Relaxed structures from a DFT study of these cases:
- MoOF4 adsorbed on a full inhibitor layer of bis(dimethylamino)dimethylsilane (bound by SiMe2(NMe2)2 → SiC4H12N* + C2H6N*; 1.3 per nm²) on bare W(110)
- the reaction MoOF4 → MoF4* + O* at a full inhibitor layer of bis(dimethylamino)dimethylsilane (bound by SiMe2(NMe2)2 → SiC4H12N* + C2H6N*; 1.3 per nm²) on bare W(110)
- MoOF4 adsorbed on a full inhibitor layer of bis(dimethylamino)dimethylsilane (bound by SiMe2(NMe2)2 → SiC4H12N* + C2H6N*; 1.3 per nm²), less one molecule per cell, on bare W(110)
- the reaction MoOF4 → MoF4* + O* at a full inhibitor layer of bis(dimethylamino)dimethylsilane (bound by SiMe2(NMe2)2 → SiC4H12N* + C2H6N*; 1.3 per nm²), less one molecule per cell, on bare W(110)

They can include metastable forms and reference structures, such as a clean host or a free molecule. Learned potentials proposed many of the starting structures, and made any amorphous part.

A slab (C6F4H18MoN2OSiW84, net moment 0.8 μB), relaxed in r2SCAN+rVV10 with the first 42 atoms held:
117
Lattice="12.9382 0 0 -5.9863 11.47 0 0 0 25" pbc="T T F"
W 3.862 0.273 6
W 11.586 0.819 6
W 6.373 1.365 6
W 1.159 1.912 6
W 8.883 2.458 6
W 3.669 3.004 6
W -1.545 3.55 6
W 6.179 4.096 6
W 0.965 4.643 6
W 8.69 5.189 6
W 3.476 5.735 6
W -1.738 6.281 6
W 5.986 6.827 6
W 0.772 7.374 6
W 8.497 7.92 6
W 3.283 8.466 6
W -1.931 9.012 6
W 5.793 9.558 6
W 0.579 10.104 6
W -4.635 10.651 6
W 3.09 11.197 6
W 0 0 8.235
W 7.724 0.546 8.235
W 2.51 1.092 8.235
W 10.235 1.639 8.235
W 5.021 2.185 8.235
W -0.193 2.731 8.235
W 7.531 3.277 8.235
W 2.317 3.823 8.235
W 10.042 4.37 8.235
W 4.828 4.916 8.235
W -0.386 5.462 8.235
W 7.338 6.008 8.235
W 2.124 6.554 8.235
W -3.09 7.101 8.235
W 4.635 7.647 8.235
W -0.579 8.193 8.235
W 7.145 8.739 8.235
W 1.931 9.285 8.235
W -3.283 9.832 8.235
W 4.441 10.378 8.235
W -0.772 10.924 8.235
W 3.7 2.984 10.436
W -1.743 6.287 10.448
W 3.865 0.27 10.474
W 11.586 0.823 10.491
W 6.403 1.366 10.466
W 1.168 1.926 10.493
W 8.887 2.441 10.472
W -1.525 3.562 10.48
W 6.193 4.1 10.476
W 0.963 4.649 10.491
W 8.684 5.183 10.472
W 3.462 5.728 10.475
W 5.987 6.839 10.467
W 0.773 7.363 10.478
W 8.487 7.912 10.478
W 3.284 8.467 10.484
W -1.933 9.016 10.458
W 5.788 9.561 10.467
W 0.581 10.116 10.475
W -4.644 10.648 10.465
W 3.086 11.19 10.488
W 2.49 1.01 12.637
W 10.235 1.66 12.593
W 4.999 2.202 12.645
W 10.047 4.383 12.578
W 4.843 4.986 12.566
W -3.104 7.099 12.601
W 4.648 7.667 12.602
W -0.599 8.222 12.598
W 7.147 8.726 12.638
W 1.917 9.297 12.646
W -3.292 9.811 12.631
W -0.767 10.903 12.603
W -5.97 11.462 12.603
W 7.698 0.601 12.744
W 7.471 3.308 12.691
W 2.352 3.821 12.694
W -0.444 5.511 12.684
W 7.38 6.016 12.728
W -0.184 2.729 12.78
W 2.12 6.559 12.789
W 4.448 10.39 12.783
O 3.376 2.346 13.834
N 7.358 4.643 14.452
H 7.554 1.523 14.705
H 5.203 4.61 14.738
Mo 1.203 4.566 14.795
F -0.561 5.559 14.777
F 0.002 2.873 14.913
H 9.463 4.668 14.864
F 2.085 6.432 14.917
Si 2.528 10.472 14.851
N 4.366 10.571 15.041
H 10.519 1.223 15.147
C 6.155 4.598 15.304
C 7.789 0.68 15.41
C 8.496 4.678 15.389
H 4.506 8.483 15.403
H 12.009 0.338 15.486
C 10.923 0.323 15.629
H 6.02 9.386 15.598
C 4.94 9.417 15.768
H 6.849 0.468 15.92
H 6.117 3.674 15.895
F 2.474 3.882 16.022
H 6.128 5.46 15.979
H 8.483 5.592 15.993
H 8.492 1.14 16.109
H 8.469 3.807 16.056
H 2.238 8.316 16.138
H 0.813 9.349 16.196
C 1.905 9.347 16.232
H 10.706 0.376 16.704
H 4.74 9.504 16.842
H 2.219 9.745 17.203
